Relaxed crystal structures

CsMn3O6 (Cm), relaxed in r2SCAN+U:
{"group": "Cm", "cell": {"a": 5.131, "b": 8.568, "c": 7.292, "beta": 102.02}, "sites": [["Cs", "2a", 0.167, 0, 0.5], ["Mn", "2a", 0.0048, 0, -0.0025], ["Mn", "4b", 0.0082, 0.3351, 0.0034], ["O", "2a", 0.4195, 0, 0.1491], ["O", "2a", 0.5949, 0, 0.8561], ["O", "4b", 0.3754, 0.3319, 0.1352], ["O", "4b", 0.6418, 0.3308, 0.8684]]}

LiMn3O6 (Cm), relaxed in r2SCAN+U:
{"group": "Cm", "cell": {"a": 13.676, "b": 2.855, "c": 4.94, "beta": 90.73}, "sites": [["Mn", "2a", 0, 0, 0], ["Mn", "2a", 0.1619, 0.5, 0.5487], ["Mn", "2a", 0.3489, 0, 0.4626], ["O", "2a", 0.1028, 0, 0.3638], ["O", "2a", 0.9101, 0, 0.6341], ["O", "2a", 0.083, 0.5, 0.8649], ["O", "2a", 0.9281, 0.5, 0.1531], ["O", "2a", 0.2391, 0, 0.7076], ["O", "2a", 0.2678, 0.5, 0.2936], ["Li", "2a", 0.2045, 0, 0.0683]]}

Li2Mn3O7 (C2/m), relaxed in r2SCAN+U:
{"group": "C2/m", "cell": {"a": 10.051, "b": 2.84, "c": 8.228, "beta": 95.02}, "sites": [["Mn", "2a", 0, 0, 0], ["Mn", "4i", 0.5735, 0, 0.2996], ["O", "4i", 0.6146, 0, 0.0763], ["O", "4i", 0.9544, 0, 0.2197], ["O", "4i", 0.1901, 0, 0.3593], ["O", "2d", 0, 0.5, 0.5], ["Li", "4i", 0.8439, 0, 0.4041]]}

LiMn3O6 (P21/m), relaxed in r2SCAN+U:
{"group": "P2_1/m", "cell": {"a": 13.791, "b": 2.84, "c": 4.933, "beta": 91.17}, "sites": [["Mn", "2e", 0.7322, 0.75, -0.0317], ["Mn", "2e", 0.9064, 0.25, 0.56], ["Mn", "2e", 0.5879, 0.25, 0.4498], ["O", "2e", 0.8468, 0.75, 0.3885], ["O", "2e", 0.6551, 0.75, 0.614], ["O", "2e", 0.83, 0.25, 0.8707], ["O", "2e", 0.672, 0.25, 0.141], ["O", "2e", 0.9909, 0.75, 0.7221], ["O", "2e", 0.512, 0.75, 0.2948], ["Li", "2e", 0.9205, 0.75, 0.0642]]}

Cs3Mn5O12 (P1), relaxed in r2SCAN+U:
{"group": "P1", "cell": {"a": 5.759, "b": 5.848, "c": 12.979, "alpha": 101.6, "beta": 90.88, "gamma": 119.11}, "sites": [["Cs", "1a", 0, 0, 0], ["Cs", "1a", 0.1188, 0.2805, 0.4265], ["Cs", "1a", 0.6658, 0.4578, 0.2375], ["Mn", "1a", 0.0587, 0.1388, 0.7107], ["Mn", "1a", 0.0587, 0.6388, 0.7108], ["Mn", "1a", 0.3398, 0.7945, 0.2071], ["Mn", "1a", 0.5586, 0.1387, 0.7104], ["Mn", "1a", 0.5587, 0.6388, 0.7108], ["O", "1a", 0.1389, 0.921, 0.2187], ["O", "1a", 0.1577, 0.4709, 0.2012], ["O", "1a", 0.2442, 0.0132, 0.7852], ["O", "1a", 0.2497, 0.5155, 0.7875], ["O", "1a", 0.3475, 0.7224, 0.6304], ["O", "1a", 0.3652, 0.2637, 0.6359], ["O", "1a", 0.4892, 0.8512, 0.102], ["O", "1a", 0.5677, 0.9407, 0.3122], ["O", "1a", 0.7521, 0.0138, 0.785], ["O", "1a", 0.7696, 0.555, 0.7907], ["O", "1a", 0.8672, 0.7613, 0.6332], ["O", "1a", 0.8732, 0.2645, 0.6357]]}

Cs3Li2Mn2O8 (Cm), relaxed in r2SCAN+U:
{"group": "Cm", "cell": {"a": 12.088, "b": 5.881, "c": 8.259, "beta": 95.43}, "sites": [["Cs", "2a", 0.0705, 0, 0], ["Cs", "2a", 0.9346, 0, 0.5481], ["Cs", "2a", 0.4076, 0, 0.186], ["Li", "2a", 0.211, 0, 0.4432], ["Li", "2a", 0.7817, 0, 0.9261], ["Mn", "2a", 0.3091, 0, 0.7328], ["Mn", "2a", 0.7107, 0, 0.2127], ["O", "2a", 0.1738, 0, 0.6744], ["O", "2a", 0.3652, 0, 0.5556], ["O", "4b", 0.3448, 0.2331, 0.8386], ["O", "2a", 0.8446, 0, 0.1717], ["O", "2a", 0.6415, 0, 0.0266], ["O", "4b", 0.6814, 0.2388, 0.3076]]}

LiMn2O4 (Pmn21), relaxed in r2SCAN+U:
{"group": "Pmn2_1", "cell": {"a": 2.896, "b": 9.594, "c": 4.953}, "sites": [["Mn", "2a", 0, 0.8896, 0.04], ["Mn", "2a", 0, 0.3931, 0.5006], ["O", "2a", 0, 0.0393, 0.3115], ["O", "2a", 0, 0.1994, 0.7204], ["O", "2a", 0, 0.7189, 0.8197], ["O", "2a", 0, 0.526, 0.1908], ["Li", "2a", 0, 0.2162, 0.0875]]}

LiMn2O4 (Pm), relaxed in r2SCAN+U:
{"group": "Pm", "cell": {"a": 9.637, "b": 2.857, "c": 4.951, "beta": 89.32}, "sites": [["O", "1a", 0.018, 0, 0.365], ["O", "1b", 0.9178, 0.5, 0.8175], ["Mn", "1b", 0.0807, 0.5, 0.5922], ["O", "1a", 0.1553, 0, 0.7921], ["O", "1b", 0.2588, 0.5, 0.3957], ["Mn", "1a", 0.3642, 0, 0.5843], ["O", "1b", 0.4241, 0.5, 0.8053], ["O", "1a", 0.5093, 0, 0.2544], ["Mn", "1b", 0.579, 0.5, 1.0435], ["O", "1a", 0.6601, 0, 0.832], ["O", "1b", 0.7584, 0.5, 0.2333], ["Mn", "1a", 0.8612, 0, 0.0565], ["Li", "1a", 0.1993, 0, 0.1492], ["Li", "1b", 0.7375, 0.5, 0.6031]]}

Li4Mn5O11 (P-1), relaxed in r2SCAN+U:
{"group": "P-1", "cell": {"a": 5.098, "b": 5.682, "c": 13.525, "alpha": 89.72, "beta": 87.54, "gamma": 73.55}, "sites": [["Li", "2i", 0.2697, 0.1797, 0.5467], ["Li", "2i", 0.2771, 0.6815, 0.5464], ["Li", "2i", 0.3343, 0.4098, 0.7359], ["Li", "2i", 0.3435, 0.9154, 0.7384], ["Mn", "1a", 0, 0, 0], ["Mn", "1c", 0, 0.5, 0], ["Mn", "2i", 0.1432, 0.2141, 0.177], ["Mn", "2i", 0.1637, 0.7095, 0.1749], ["Mn", "2i", 0.1922, 0.4548, 0.3711], ["Mn", "2i", 0.1935, 0.9514, 0.371], ["O", "1b", 0, 0, 0.5], ["O", "1g", 0, 0.5, 0.5], ["O", "2i", 0.0316, 0.74, 0.6866], ["O", "2i", 0.0401, 0.2381, 0.6746], ["O", "2i", 0.0864, 0.9788, 0.8592], ["O", "2i", 0.0903, 0.4792, 0.8601], ["O", "2i", 0.2345, 0.6913, 0.0237], ["O", "2i", 0.2397, 0.1887, 0.0399], ["O", "2i", 0.3727, 0.4014, 0.2237], ["O", "2i", 0.3752, 0.9144, 0.2252], ["O", "2i", 0.4319, 0.1435, 0.4045], ["O", "2i", 0.4346, 0.6412, 0.404]]}

Li2Mn5O11 (C2/m), relaxed in r2SCAN+U:
{"group": "C2/m", "cell": {"a": 9.99, "b": 2.85, "c": 13.081, "beta": 91.02}, "sites": [["Mn", "2a", 0, 0, 0], ["Mn", "4i", 0.4566, 0, 0.1864], ["Mn", "4i", 0.9091, 0, 0.3741], ["O", "4i", 0.3919, 0, 0.0486], ["O", "4i", 0.065, 0, 0.1379], ["O", "4i", 0.8485, 0, 0.2341], ["O", "4i", 0.5216, 0, 0.3243], ["O", "4i", 0.2972, 0, 0.4115], ["O", "2c", 0, 0, 0.5], ["Li", "4i", 0.6473, 0, 0.4406]]}

Cs2Mn5O9 (P-3m1), relaxed in r2SCAN+U:
{"group": "P-3m1", "cell": {"a": 5.883, "c": 7.548}, "sites": [["Mn", "3e", 0.5, 0, 0], ["Mn", "2c", 0, 0, 0.2429], ["O", "6i", 0.8203, 0.1797, 0.1352], ["O", "2d", "1/3", "2/3", 0.1293], ["O", "1b", 0, 0, 0.5], ["Cs", "2d", "2/3", "1/3", 0.4613]]}

CsLi2MnO4 (R3m), relaxed in r2SCAN+U:
{"group": "R3m", "cell": {"a": 6.088, "c": 23.906}, "sites": [["Cs", "3a", 0, 0, 0], ["Cs", "3a", 0, 0, 0.4445], ["Li", "3a", 0, 0, 0.6925], ["Li", "9b", 0.1752, 0.8248, 0.2331], ["Mn", "3a", 0, 0, 0.3079], ["Mn", "3a", 0, 0, 0.847], ["O", "3a", 0, 0, 0.2368], ["O", "3a", 0, 0, 0.7769], ["O", "9b", 0.1554, 0.8446, 0.3249], ["O", "9b", 0.182, 0.818, 0.5393]]}

Li2Mn2O5 (C2/m), relaxed in r2SCAN+U:
{"group": "C2/m", "cell": {"a": 9.773, "b": 2.841, "c": 11.945, "beta": 100.35}, "sites": [["Mn", "2a", 0, 0, 0], ["Mn", "4i", 0.6039, 0, 0.2078], ["Mn", "2d", 0, 0.5, 0.5], ["O", "4i", 0.6246, 0, 0.0514], ["O", "4i", 0.9749, 0, 0.1544], ["O", "4i", 0.2286, 0, 0.2484], ["O", "4i", 0.5481, 0, 0.3514], ["O", "4i", 0.8704, 0, 0.4551], ["Li", "4i", 0.8899, 0, 0.2916], ["Li", "4i", 0.2001, 0, 0.4038]]}

Cs3Mn5O12 (Pm), relaxed in r2SCAN+U:
{"group": "Pm", "cell": {"a": 5.053, "b": 5.754, "c": 13.601, "beta": 102.33}, "sites": [["Mn", "1a", 0, 0, 0], ["Mn", "1b", -0.002, 0.5, 0.0016], ["Mn", "2c", 0.4971, 0.2476, 0.0007], ["O", "1a", 0.6722, 0, 0.0788], ["O", "1a", 0.3204, 0, 0.9223], ["O", "1b", 0.7063, 0.5, 0.0733], ["O", "1b", 0.2866, 0.5, 0.9285], ["O", "2c", 0.2087, 0.2549, 0.0729], ["O", "2c", 0.7861, 0.2532, 0.9301], ["Cs", "1a", 0.4485, 0, 0.2723], ["Cs", "1b", 0.477, 0.5, 0.5046], ["Cs", "1a", 0.5388, 0, 0.7266], ["Mn", "1a", 0.9502, 0, 0.5141], ["O", "2c", 0.066, 0.229, 0.5811], ["O", "1a", 0.617, 0, 0.4962], ["O", "1a", 1.0225, 0, 0.4022]]}

LiMn2O4 (Pmc21), relaxed in r2SCAN+U:
{"group": "Pmc2_1", "cell": {"a": 2.853, "b": 4.965, "c": 9.604}, "sites": [["O", "2a", 0, 0.4284, 0.513], ["Mn", "2b", 0.5, 0.2208, 0.5853], ["O", "2a", 0, 0.0116, 0.6661], ["O", "2b", 0.5, 0.4175, 0.7623], ["Mn", "2a", 0, 0.2484, 0.8685], ["O", "2b", 0.5, 1.0143, 0.9263], ["Li", "2b", 0.5, 0.7885, 0.7492]]}

Li2Mn3O7 (C2/m), relaxed in PBE+U:
{"group": "C2/m", "cell": {"a": 10.247, "b": 2.889, "c": 8.355, "beta": 95.3}, "sites": [["Mn", "2a", 0, 0, 0], ["Mn", "4i", 0.5731, 0, 0.3001], ["O", "4i", 0.6134, 0, 0.0776], ["O", "4i", 0.9552, 0, 0.2199], ["O", "4i", 0.1888, 0, 0.3608], ["O", "2d", 0, 0.5, 0.5], ["Li", "4i", 0.8458, 0, 0.4055]]}

MnO2 (P42/mnm), relaxed in PBE+U:
{"group": "P4_2/mnm", "cell": {"a": 4.435, "c": 2.93}, "sites": [["Mn", "2a", 0, 0, 0], ["O", "4f", 0.306, 0.306, 0]]}

Li2MnO3 (C2/m), relaxed in PBE+U:
{"group": "C2/m", "cell": {"a": 4.992, "b": 8.629, "c": 5.071, "beta": 109.5}, "sites": [["Mn", "4g", 0, 0.1671, 0], ["Li", "2b", 0, 0.5, 0], ["Li", "2c", 0, 0, 0.5], ["Li", "4h", 0, 0.6621, 0.5], ["O", "4i", 0.2187, 0, 0.2278], ["O", "8j", 0.2542, 0.3212, 0.2237]]}
